Relaxed structures from a DFT study of these cases:
- Si on Al's site in Mo3Al (Pm-3n)
- Si on Mo's site in Mo3Al (Pm-3n)

They can include metastable forms and reference structures, such as a clean host or a free molecule. Learned potentials proposed many of the starting structures, and made any amorphous part.

A periodic cell (Al53Mo162Si), relaxed in r2SCAN:
216
Lattice="14.8408 0 0 0 14.8408 0 0 0 14.8408" pbc="T T T"
Si 0 0 0
Al 4.94 0 0
Al 9.901 0 0
Mo 2.453 1.234 0
Mo 7.42 1.235 0
Mo 12.388 1.234 0
Mo 2.472 3.71 0
Mo 7.42 3.709 0
Mo 12.369 3.71 0
Al 0 4.94 0
Al 4.947 4.947 0
Al 9.894 4.947 0
Mo 2.473 6.183 0
Mo 7.42 6.183 0
Mo 12.368 6.183 0
Mo 2.473 8.658 0
Mo 7.42 8.657 0
Mo 12.368 8.658 0
Al 0 9.901 0
Al 4.947 9.894 0
Al 9.894 9.894 0
Mo 2.472 11.131 0
Mo 7.42 11.132 0
Mo 12.369 11.131 0
Mo 2.453 13.607 0
Mo 7.42 13.606 0
Mo 12.388 13.607 0
Mo 0 2.453 1.234
Mo 4.944 2.472 1.236
Mo 9.897 2.472 1.236
Mo 0 7.42 1.235
Mo 4.947 7.42 1.237
Mo 9.894 7.42 1.237
Mo 0 12.388 1.234
Mo 4.944 12.369 1.236
Mo 9.897 12.369 1.236
Mo 1.234 0 2.453
Mo 3.71 0 2.472
Mo 6.183 0 2.473
Mo 8.658 0 2.473
Mo 11.131 0 2.472
Mo 13.607 0 2.453
Al 2.473 2.473 2.473
Al 7.42 2.473 2.473
Al 12.368 2.473 2.473
Mo 1.236 4.944 2.472
Mo 3.71 4.946 2.473
Mo 6.183 4.946 2.473
Mo 8.658 4.946 2.473
Mo 11.131 4.946 2.473
Mo 13.605 4.944 2.472
Al 2.473 7.42 2.473
Al 7.42 7.42 2.473
Al 12.368 7.42 2.473
Mo 1.236 9.897 2.472
Mo 3.71 9.895 2.473
Mo 6.183 9.894 2.473
Mo 8.658 9.894 2.473
Mo 11.131 9.895 2.473
Mo 13.605 9.897 2.472
Al 2.473 12.368 2.473
Al 7.42 12.368 2.473
Al 12.368 12.368 2.473
Mo 0 2.472 3.71
Mo 4.946 2.473 3.71
Mo 9.895 2.473 3.71
Mo 0 7.42 3.709
Mo 4.947 7.42 3.71
Mo 9.894 7.42 3.71
Mo 0 12.369 3.71
Mo 4.946 12.368 3.71
Mo 9.895 12.368 3.71
Al 0 0 4.94
Al 4.947 0 4.947
Al 9.894 0 4.947
Mo 2.472 1.236 4.944
Mo 7.42 1.237 4.947
Mo 12.369 1.236 4.944
Mo 2.473 3.71 4.946
Mo 7.42 3.71 4.947
Mo 12.368 3.71 4.946
Al 0 4.947 4.947
Al 4.947 4.947 4.947
Al 9.894 4.947 4.947
Mo 2.473 6.183 4.946
Mo 7.42 6.184 4.947
Mo 12.368 6.183 4.946
Mo 2.473 8.658 4.946
Mo 7.42 8.657 4.947
Mo 12.368 8.658 4.946
Al 0 9.894 4.947
Al 4.947 9.894 4.947
Al 9.894 9.894 4.947
Mo 2.473 11.131 4.946
Mo 7.42 11.131 4.947
Mo 12.368 11.131 4.946
Mo 2.472 13.605 4.944
Mo 7.42 13.604 4.947
Mo 12.369 13.605 4.944
Mo 0 2.473 6.183
Mo 4.946 2.473 6.183
Mo 9.894 2.473 6.183
Mo 0 7.42 6.183
Mo 4.947 7.42 6.184
Mo 9.894 7.42 6.184
Mo 0 12.368 6.183
Mo 4.946 12.368 6.183
Mo 9.894 12.368 6.183
Mo 1.235 0 7.42
Mo 3.709 0 7.42
Mo 6.183 0 7.42
Mo 8.657 0 7.42
Mo 11.132 0 7.42
Mo 13.606 0 7.42
Al 2.473 2.473 7.42
Al 7.42 2.473 7.42
Al 12.368 2.473 7.42
Mo 1.237 4.947 7.42
Mo 3.71 4.947 7.42
Mo 6.184 4.947 7.42
Mo 8.657 4.947 7.42
Mo 11.131 4.947 7.42
Mo 13.604 4.947 7.42
Al 2.473 7.42 7.42
Al 7.42 7.42 7.42
Al 12.368 7.42 7.42
Mo 1.237 9.894 7.42
Mo 3.71 9.894 7.42
Mo 6.184 9.894 7.42
Mo 8.657 9.894 7.42
Mo 11.131 9.894 7.42
Mo 13.604 9.894 7.42
Al 2.473 12.368 7.42
Al 7.42 12.368 7.42
Al 12.368 12.368 7.42
Mo 0 2.473 8.658
Mo 4.946 2.473 8.658
Mo 9.894 2.473 8.658
Mo 0 7.42 8.657
Mo 4.947 7.42 8.657
Mo 9.894 7.42 8.657
Mo 0 12.368 8.658
Mo 4.946 12.368 8.658
Mo 9.894 12.368 8.658
Al 0 0 9.901
Al 4.947 0 9.894
Al 9.894 0 9.894
Mo 2.472 1.236 9.897
Mo 7.42 1.237 9.894
Mo 12.369 1.236 9.897
Mo 2.473 3.71 9.895
Mo 7.42 3.71 9.894
Mo 12.368 3.71 9.895
Al 0 4.947 9.894
Al 4.947 4.947 9.894
Al 9.894 4.947 9.894
Mo 2.473 6.183 9.894
Mo 7.42 6.184 9.894
Mo 12.368 6.183 9.894
Mo 2.473 8.658 9.894
Mo 7.42 8.657 9.894
Mo 12.368 8.658 9.894
Al 0 9.894 9.894
Al 4.947 9.894 9.894
Al 9.894 9.894 9.894
Mo 2.473 11.131 9.895
Mo 7.42 11.131 9.894
Mo 12.368 11.131 9.895
Mo 2.472 13.605 9.897
Mo 7.42 13.604 9.894
Mo 12.369 13.605 9.897
Mo 0 2.472 11.131
Mo 4.946 2.473 11.131
Mo 9.895 2.473 11.131
Mo 0 7.42 11.132
Mo 4.947 7.42 11.131
Mo 9.894 7.42 11.131
Mo 0 12.369 11.131
Mo 4.946 12.368 11.131
Mo 9.895 12.368 11.131
Mo 1.234 0 12.388
Mo 3.71 0 12.369
Mo 6.183 0 12.368
Mo 8.658 0 12.368
Mo 11.131 0 12.369
Mo 13.607 0 12.388
Al 2.473 2.473 12.368
Al 7.42 2.473 12.368
Al 12.368 2.473 12.368
Mo 1.236 4.944 12.369
Mo 3.71 4.946 12.368
Mo 6.183 4.946 12.368
Mo 8.658 4.946 12.368
Mo 11.131 4.946 12.368
Mo 13.605 4.944 12.369
Al 2.473 7.42 12.368
Al 7.42 7.42 12.368
Al 12.368 7.42 12.368
Mo 1.236 9.897 12.369
Mo 3.71 9.895 12.368
Mo 6.183 9.894 12.368
Mo 8.658 9.894 12.368
Mo 11.131 9.895 12.368
Mo 13.605 9.897 12.369
Al 2.473 12.368 12.368
Al 7.42 12.368 12.368
Al 12.368 12.368 12.368
Mo 0 2.453 13.607
Mo 4.944 2.472 13.605
Mo 9.897 2.472 13.605
Mo 0 7.42 13.606
Mo 4.947 7.42 13.604
Mo 9.894 7.42 13.604
Mo 0 12.388 13.607
Mo 4.944 12.369 13.605
Mo 9.897 12.369 13.605

A periodic cell (Al54Mo161Si), relaxed in r2SCAN:
216
Lattice="14.8408 0 0 0 14.8408 0 0 0 14.8408" pbc="T T T"
Al 0.007 0 0.011
Al 4.944 0 0.008
Al 9.9 0 0
Mo 2.473 1.247 0.014
Mo 7.418 1.236 0.004
Mo 12.379 1.238 -0.001
Mo 2.476 3.721 0.002
Mo 7.421 3.71 0
Mo 12.37 3.709 0.001
Al 0.002 4.944 0.001
Al 4.95 4.948 -0.001
Al 9.895 4.946 0.001
Mo 7.423 6.184 0
Mo 12.369 6.183 0
Mo 7.423 8.657 0
Mo 12.369 8.658 0
Al 0.002 9.896 0.001
Al 4.95 9.893 -0.001
Al 9.895 9.895 0.001
Mo 2.476 11.12 0.002
Mo 7.421 11.131 0
Mo 12.37 11.132 0.001
Mo 2.473 13.594 0.014
Mo 7.418 13.605 0.004
Mo 12.379 13.603 -0.001
Mo 0 2.459 1.227
Mo 4.935 2.475 1.236
Mo 9.896 2.469 1.237
Mo 0.004 7.42 1.235
Mo 4.949 7.42 1.237
Mo 9.896 7.42 1.238
Mo 0 12.381 1.227
Mo 4.935 12.366 1.236
Mo 9.896 12.371 1.237
Si 1.237 0 2.473
Mo 3.7 0 2.473
Mo 6.183 0 2.473
Mo 8.657 0 2.473
Mo 11.132 0 2.473
Mo 13.614 0 2.473
Al 2.466 2.462 2.473
Al 7.414 2.473 2.473
Al 12.37 2.465 2.473
Mo 1.238 4.941 2.473
Mo 3.711 4.942 2.473
Mo 8.659 4.946 2.473
Mo 11.134 4.944 2.473
Mo 13.609 4.937 2.473
Mo 6.184 4.95 2.473
Al 2.476 7.42 2.473
Al 7.422 7.42 2.473
Al 12.374 7.42 2.473
Mo 1.238 9.899 2.473
Mo 3.711 9.899 2.473
Mo 6.184 9.89 2.473
Mo 8.659 9.895 2.473
Mo 11.134 9.897 2.473
Mo 13.609 9.904 2.473
Al 2.466 12.378 2.473
Al 7.414 12.368 2.473
Al 12.37 12.375 2.473
Mo 0 2.459 3.72
Mo 4.935 2.475 3.711
Mo 9.896 2.469 3.71
Mo 0.004 7.42 3.711
Mo 4.949 7.42 3.71
Mo 9.896 7.42 3.709
Mo 0 12.381 3.72
Mo 4.935 12.366 3.711
Mo 9.896 12.371 3.71
Al 0.007 0 4.936
Al 4.944 0 4.939
Al 9.9 0 4.946
Mo 2.473 1.247 4.933
Mo 7.418 1.236 4.943
Mo 12.379 1.238 4.948
Mo 2.476 3.721 4.945
Mo 7.421 3.71 4.946
Mo 12.37 3.709 4.946
Al 0.002 4.944 4.946
Al 4.95 4.948 4.948
Al 9.895 4.946 4.946
Mo 2.474 6.184 4.949
Mo 7.423 6.184 4.947
Mo 12.369 6.183 4.947
Mo 2.474 8.657 4.949
Mo 7.423 8.657 4.947
Mo 12.369 8.658 4.947
Al 0.002 9.896 4.946
Al 4.95 9.893 4.948
Al 9.895 9.895 4.946
Mo 2.476 11.12 4.945
Mo 7.421 11.131 4.946
Mo 12.37 11.132 4.946
Mo 2.473 13.594 4.933
Mo 7.418 13.605 4.943
Mo 12.379 13.603 4.948
Mo 4.945 2.473 6.183
Mo 9.893 2.473 6.183
Mo 14.838 2.472 6.194
Mo 0.001 7.42 6.184
Mo 4.947 7.42 6.184
Mo 9.894 7.42 6.183
Mo 4.945 12.368 6.183
Mo 9.893 12.368 6.183
Mo 14.838 12.369 6.194
Mo 1.235 0 7.415
Mo 3.705 0 7.41
Mo 6.18 0 7.418
Mo 8.656 0 7.42
Mo 11.13 0 7.424
Mo 13.603 0 7.415
Al 2.472 2.473 7.418
Al 7.419 2.472 7.419
Al 12.364 2.474 7.422
Mo 1.237 4.946 7.419
Mo 3.71 4.948 7.42
Mo 6.184 4.946 7.42
Mo 8.657 4.946 7.419
Mo 11.13 4.947 7.419
Mo 13.605 4.947 7.421
Al 2.473 7.42 7.422
Al 7.421 7.42 7.42
Al 12.368 7.42 7.42
Mo 1.237 9.895 7.419
Mo 3.71 9.893 7.42
Mo 6.184 9.895 7.42
Mo 8.657 9.895 7.419
Mo 11.13 9.894 7.419
Mo 13.605 9.894 7.421
Al 2.472 12.368 7.418
Al 7.419 12.368 7.419
Al 12.364 12.367 7.422
Mo 0 2.476 8.657
Mo 4.945 2.474 8.656
Mo 9.892 2.474 8.657
Mo 0 7.42 8.657
Mo 4.948 7.42 8.657
Mo 9.895 7.42 8.656
Mo 0 12.365 8.657
Mo 4.945 12.367 8.656
Mo 9.892 12.367 8.657
Al 4.94 0 9.894
Al 9.892 0 9.894
Al 14.838 0 9.894
Mo 2.469 1.238 9.894
Mo 7.418 1.236 9.894
Mo 12.366 1.236 9.894
Mo 2.473 3.711 9.894
Mo 7.42 3.71 9.894
Mo 12.367 3.711 9.894
Al 0 4.949 9.894
Al 4.947 4.947 9.894
Al 9.894 4.947 9.894
Mo 2.474 6.183 9.894
Mo 7.42 6.183 9.894
Mo 12.367 6.184 9.894
Mo 2.474 8.657 9.894
Mo 7.42 8.658 9.894
Mo 12.367 8.657 9.894
Al 0 9.892 9.894
Al 4.947 9.894 9.894
Al 9.894 9.894 9.894
Mo 2.473 11.13 9.894
Mo 7.42 11.131 9.894
Mo 12.367 11.13 9.894
Mo 2.469 13.603 9.894
Mo 7.418 13.605 9.894
Mo 12.366 13.604 9.894
Mo 0 2.476 11.131
Mo 4.945 2.474 11.131
Mo 9.892 2.474 11.13
Mo 0 7.42 11.131
Mo 4.948 7.42 11.13
Mo 9.895 7.42 11.131
Mo 0 12.365 11.131
Mo 4.945 12.367 11.131
Mo 9.892 12.367 11.13
Mo 1.235 0 12.373
Mo 3.705 0 12.378
Mo 6.18 0 12.37
Mo 8.656 0 12.368
Mo 11.13 0 12.364
Mo 13.603 0 12.372
Al 2.472 2.473 12.37
Al 7.419 2.472 12.369
Al 12.364 2.474 12.366
Mo 1.237 4.946 12.368
Mo 3.71 4.948 12.367
Mo 6.184 4.946 12.367
Mo 8.657 4.946 12.368
Mo 11.13 4.947 12.369
Mo 13.605 4.947 12.367
Al 2.473 7.42 12.365
Al 7.421 7.42 12.367
Al 12.368 7.42 12.368
Mo 1.237 9.895 12.368
Mo 3.71 9.893 12.367
Mo 6.184 9.895 12.367
Mo 8.657 9.895 12.368
Mo 11.13 9.894 12.369
Mo 13.605 9.894 12.367
Al 2.472 12.368 12.37
Al 7.419 12.368 12.369
Al 12.364 12.367 12.366
Mo 4.945 2.473 13.605
Mo 9.893 2.473 13.604
Mo 14.838 2.472 13.594
Mo 0.001 7.42 13.603
Mo 4.947 7.42 13.603
Mo 9.894 7.42 13.604
Mo 4.945 12.368 13.605
Mo 9.893 12.368 13.604
Mo 14.838 12.369 13.594
Mo 2.474 6.184 14.839
Mo 2.474 8.657 14.839
